Relaxed structures: Fm-3m ZrN(100) on I4/m Nb5Se4(110)

9 cells of ZrN(100) on 4 of Nb5Se4(110), with [01-3] along [1-1-1]; the film is strained by +3.3% and −1.1% in the plane and −0.2% along its normal. The learned potential PET-MAD placed the film on the substrate, for up to three pairs of terminations. DFT then relaxed up to 6 Å on each side of the interface, with the rest of the substrate held and the rest of the film rigid, and the same atoms of each slab alone.

The interface (54 N, 40 Nb, 32 Se and 54 Zr atoms), relaxed in r2SCAN+rVV10:
180
Lattice="-1.7221 7.0034 0 -13.7772 0 0 0 0 40.32" pbc="T T F"
Se -13.777 5.51 7.404
Se -10.333 5.51 7.404
Se -6.889 5.51 7.404
Se -3.445 5.51 7.404
Nb -13.777 0.494 7.833
Nb -10.332 0.494 7.833
Nb -6.888 0.494 7.833
Nb -3.444 0.494 7.833
Se -12.053 2.446 8.099
Se -8.609 2.446 8.099
Se -5.165 2.446 8.099
Se -1.721 2.446 8.099
Nb -12.054 4.702 9.348
Nb -8.609 4.702 9.348
Nb -5.165 4.702 9.348
Nb -1.721 4.702 9.348
Nb -13.776 6.944 9.817
Nb -10.332 6.944 9.817
Nb -6.888 6.944 9.817
Nb -3.443 6.944 9.817
Nb -13.777 2.243 10.199
Nb -10.333 2.243 10.199
Nb -6.888 2.243 10.199
Nb -3.444 2.243 10.199
Se -13.777 4.592 11.392
Se -10.333 4.592 11.392
Se -6.889 4.592 11.392
Se -3.444 4.592 11.392
Nb -12.055 6.522 12.016
Nb -8.611 6.522 12.016
Nb -5.166 6.522 12.016
Nb -1.722 6.522 12.016
Se -12.055 1.567 12.143
Se -8.611 1.567 12.143
Se -5.166 1.567 12.143
Se -1.722 1.567 12.143
Se -12.055 5.437 14.385
Se -8.611 5.437 14.385
Se -5.166 5.437 14.385
Se -1.722 5.437 14.385
Nb -12.055 0.481 14.512
Nb -8.611 0.481 14.512
Nb -5.166 0.481 14.512
Nb -1.722 0.481 14.512
Se -13.745 2.408 15.123
Se -10.318 2.407 15.136
Se -6.888 2.42 15.143
Se -3.437 2.418 15.156
Nb -13.75 4.753 16.297
Nb -10.341 4.762 16.291
Nb -6.848 4.797 16.286
Nb -3.461 4.792 16.283
Nb -10.326 0.008 16.745
Nb -6.88 0.029 16.755
Nb -3.44 0.044 16.775
Nb -15.493 6.99 16.771
Nb -1.676 2.324 17.135
Nb -12.04 2.249 17.163
Nb -8.623 2.266 17.185
Nb -5.204 2.363 17.17
Se -12.118 4.516 18.446
Se -8.573 4.67 18.366
Se -1.792 4.658 18.422
Se -5.21 4.692 18.458
Nb -10.426 6.45 18.874
Se -13.752 1.565 18.983
Se -6.935 1.615 19.036
Se -3.408 1.746 18.951
Nb -6.84 6.686 19.029
Se -10.314 1.558 19.089
Nb -13.755 6.463 19.102
Nb -3.522 6.599 19.146
Zr -2.231 4.783 21.415
Zr -5.46 5.499 21.409
Zr -10.277 0.206 21.49
N -5.03 0.456 21.495
Zr -13.531 0.931 21.517
Zr -12.748 4.06 21.488
N -10.752 5.216 21.471
N -13.994 5.986 21.454
Zr -8.736 6.322 21.519
N -3.486 6.727 21.485
Zr -3.031 1.65 21.551
Zr -6.294 2.463 21.581
N -1.043 2.885 21.593
Zr -9.525 3.244 21.564
N -4.274 3.582 21.587
N -7.54 4.339 21.586
N -8.27 1.338 21.673
N -11.59 2.163 21.657
N -9.528 3.254 23.737
N -12.782 4.043 23.709
N -2.246 4.801 23.695
N -5.497 5.566 23.727
N -10.294 0.136 23.759
Zr -5.021 0.484 23.782
N -13.55 0.919 23.764
Zr -8.292 1.289 23.823
N -3.02 1.679 23.771
Zr -11.554 2.092 23.822
N -6.263 2.452 23.763
Zr -1.014 2.866 23.802
Zr -4.248 3.629 23.807
Zr -7.494 4.412 23.813
Zr -10.765 5.215 23.793
Zr -14.02 5.987 23.757
N -8.756 6.354 23.754
Zr -3.495 6.726 23.75
Zr -10.291 0.132 26.069
N -5.029 0.521 26.069
Zr -13.544 0.91 26.069
N -8.282 1.299 26.069
Zr -3.02 1.688 26.069
N -11.535 2.077 26.069
Zr -6.273 2.466 26.069
N -1.011 2.855 26.069
Zr -9.526 3.244 26.069
N -4.264 3.634 26.069
Zr -12.779 4.022 26.069
N -7.517 4.412 26.069
Zr -2.255 4.801 26.069
N -10.77 5.19 26.069
Zr -5.508 5.579 26.069
N -14.023 5.968 26.069
Zr -8.761 6.357 26.069
N -3.498 6.746 26.069
N -10.291 0.132 28.355
Zr -5.029 0.521 28.355
N -13.544 0.91 28.355
Zr -8.282 1.299 28.355
N -3.02 1.688 28.355
Zr -11.535 2.077 28.355
N -6.273 2.466 28.355
Zr -1.011 2.855 28.355
N -9.526 3.244 28.355
Zr -4.264 3.634 28.355
N -12.779 4.022 28.355
Zr -7.517 4.412 28.355
N -2.255 4.801 28.355
Zr -10.77 5.19 28.355
N -5.508 5.579 28.355
Zr -14.023 5.968 28.355
N -8.761 6.357 28.355
Zr -3.498 6.746 28.355
Zr -10.292 0.131 30.623
Zr -13.545 0.909 30.623
Zr -3.021 1.688 30.623
Zr -6.274 2.466 30.623
Zr -9.527 3.244 30.623
Zr -12.78 4.022 30.623
Zr -2.255 4.8 30.623
Zr -5.508 5.578 30.623
Zr -8.761 6.356 30.623
N -5.027 0.52 30.657
N -8.28 1.298 30.657
N -11.533 2.076 30.657
N -1.009 2.854 30.657
N -4.262 3.632 30.657
N -7.515 4.41 30.657
N -10.768 5.189 30.657
N -14.021 5.967 30.657
N -3.497 6.745 30.657
Zr -5.029 0.521 32.8
Zr -8.282 1.299 32.8
Zr -11.535 2.077 32.8
Zr -1.01 2.856 32.8
Zr -4.263 3.634 32.8
Zr -7.516 4.412 32.8
Zr -10.769 5.19 32.8
Zr -14.022 5.968 32.8
Zr -3.498 6.746 32.8
N -10.287 0.132 32.986
N -13.54 0.91 32.986
N -3.016 1.688 32.986
N -6.269 2.466 32.986
N -9.522 3.244 32.986
N -12.775 4.023 32.986
N -2.251 4.801 32.986
N -5.504 5.579 32.986
N -8.757 6.357 32.986

The strained slab of Fm-3m ZrN(100) alone (54 N and 54 Zr atoms), relaxed in r2SCAN+rVV10:
108
Lattice="-1.7221 7.0034 0 -13.7772 0 0 0 0 25.6" pbc="T T F"
N -5.009 0.509 7.068
N -8.262 1.287 7.068
N -11.515 2.065 7.068
N -0.991 2.844 7.068
N -4.244 3.622 7.068
N -7.497 4.4 7.068
N -10.749 5.178 7.068
N -14.003 5.956 7.068
N -3.478 6.734 7.068
Zr -10.272 0.12 7.225
Zr -13.525 0.898 7.225
Zr -3.001 1.677 7.225
Zr -6.254 2.454 7.225
Zr -9.507 3.233 7.225
Zr -12.76 4.011 7.225
Zr -2.235 4.789 7.225
Zr -5.488 5.567 7.225
Zr -8.741 6.345 7.225
N -10.272 0.12 9.366
Zr -5.01 0.51 9.406
N -13.525 0.898 9.365
Zr -8.263 1.287 9.406
N -3.001 1.677 9.365
Zr -11.516 2.066 9.406
N -6.254 2.455 9.365
Zr -0.992 2.844 9.406
N -9.506 3.233 9.365
Zr -4.244 3.622 9.406
N -12.76 4.011 9.365
Zr -7.497 4.4 9.406
N -2.235 4.79 9.365
Zr -10.751 5.179 9.406
N -5.488 5.567 9.365
Zr -14.003 5.957 9.406
N -8.741 6.345 9.365
Zr -3.479 6.735 9.406
Zr -10.272 0.12 11.657
N -5.01 0.509 11.657
Zr -13.525 0.899 11.657
N -8.263 1.288 11.657
Zr -3.001 1.677 11.657
N -11.516 2.066 11.657
Zr -6.254 2.455 11.657
N -0.991 2.844 11.657
Zr -9.507 3.233 11.657
N -4.244 3.622 11.657
Zr -12.759 4.011 11.657
N -7.497 4.4 11.657
Zr -2.235 4.789 11.657
N -10.75 5.178 11.657
Zr -5.488 5.567 11.657
N -14.003 5.957 11.657
Zr -8.741 6.346 11.657
N -3.479 6.735 11.657
N -10.272 0.12 13.943
Zr -5.01 0.509 13.943
N -13.525 0.899 13.943
Zr -8.263 1.288 13.943
N -3.001 1.677 13.943
Zr -11.516 2.066 13.943
N -6.254 2.455 13.943
Zr -0.991 2.844 13.943
N -9.507 3.233 13.943
Zr -4.244 3.622 13.943
N -12.759 4.011 13.943
Zr -7.497 4.4 13.943
N -2.235 4.789 13.943
Zr -10.75 5.178 13.943
N -5.488 5.567 13.943
Zr -14.003 5.957 13.943
N -8.741 6.346 13.943
Zr -3.479 6.735 13.943
Zr -10.273 0.12 16.211
N -5.008 0.508 16.246
Zr -13.525 0.898 16.211
N -8.261 1.286 16.246
Zr -3.001 1.676 16.211
N -11.514 2.065 16.246
Zr -6.254 2.454 16.211
N -0.99 2.843 16.246
Zr -9.507 3.232 16.211
N -4.242 3.621 16.246
Zr -12.76 4.011 16.211
N -7.495 4.399 16.246
Zr -2.236 4.789 16.211
N -10.748 5.177 16.246
Zr -5.489 5.567 16.211
N -14.001 5.955 16.246
Zr -8.742 6.345 16.211
N -3.477 6.734 16.246
Zr -5.009 0.51 18.388
Zr -8.262 1.288 18.388
Zr -11.515 2.066 18.388
Zr -0.991 2.844 18.388
Zr -4.244 3.622 18.388
Zr -7.497 4.4 18.388
Zr -10.75 5.178 18.388
Zr -14.003 5.957 18.388
Zr -3.479 6.735 18.388
N -10.268 0.12 18.575
N -13.521 0.899 18.575
N -2.997 1.677 18.575
N -6.25 2.455 18.575
N -9.502 3.233 18.575
N -12.755 4.011 18.575
N -2.231 4.789 18.575
N -5.484 5.568 18.575
N -8.737 6.346 18.575
